Relaxed point defects in SmCeN2 (I41/amd)

Each is one defect in a periodic cell, named by the atoms that it adds and removes. Nearby atoms may have rearranged, and its site needn't be the most stable one. Unless it was free, the lattice is the bulk crystal's, which may come from another functional.

O in place of one N atom (Ce12N23OSm12, net moment 0.1 μB), relaxed in r2SCAN:
48
Lattice="-7.5927 -2.5284 -5.0551 7.5927 -2.5284 -5.0551 0 -10.1235 0.005" pbc="T T T"
Sm 0 -11.384 -8.871
Sm 0 -6.322 -8.855
N 0 -13.911 -8.804
N 0 -8.858 -8.804
N -2.521 -3.786 -6.352
N 2.521 -3.786 -6.352
N -5.037 -11.384 -6.281
Sm -2.555 -11.386 -6.313
O 0 -11.384 -6.323
Sm 2.555 -11.386 -6.313
N 5.037 -11.384 -6.281
Ce -5.06 -8.852 -6.316
N -2.521 -8.862 -6.348
N 2.521 -8.862 -6.348
Ce 5.06 -8.852 -6.316
Ce 0 -8.821 -6.315
N -5.06 -6.321 -6.279
Sm -2.536 -6.325 -6.315
N 0 -6.322 -6.288
Sm 2.536 -6.325 -6.315
N 5.06 -6.321 -6.279
Ce -5.059 -3.795 -6.318
Ce 0 -3.825 -6.317
Ce 5.059 -3.795 -6.318
Ce -5.063 -11.389 -3.785
N -2.518 -11.387 -3.764
Ce 0 -11.387 -3.759
N 2.518 -11.387 -3.764
Ce 5.063 -11.389 -3.785
N -5.073 -8.859 -3.809
Sm -2.53 -8.854 -3.788
N 0 -8.862 -3.823
Sm 2.53 -8.854 -3.788
N 5.073 -8.859 -3.809
Ce -5.061 -6.325 -3.789
N -2.531 -6.325 -3.752
Ce 0 -6.327 -3.778
N 2.531 -6.325 -3.752
Ce 5.061 -6.325 -3.789
N -5.061 -3.797 -3.83
Sm -2.53 -3.795 -3.79
N 0 -3.793 -3.829
Sm 2.53 -3.795 -3.79
N 5.061 -3.797 -3.83
Sm 0 -8.857 -1.257
N 0 -6.328 -1.267
Sm 0 -3.797 -1.26
N 0 -1.263 -1.318
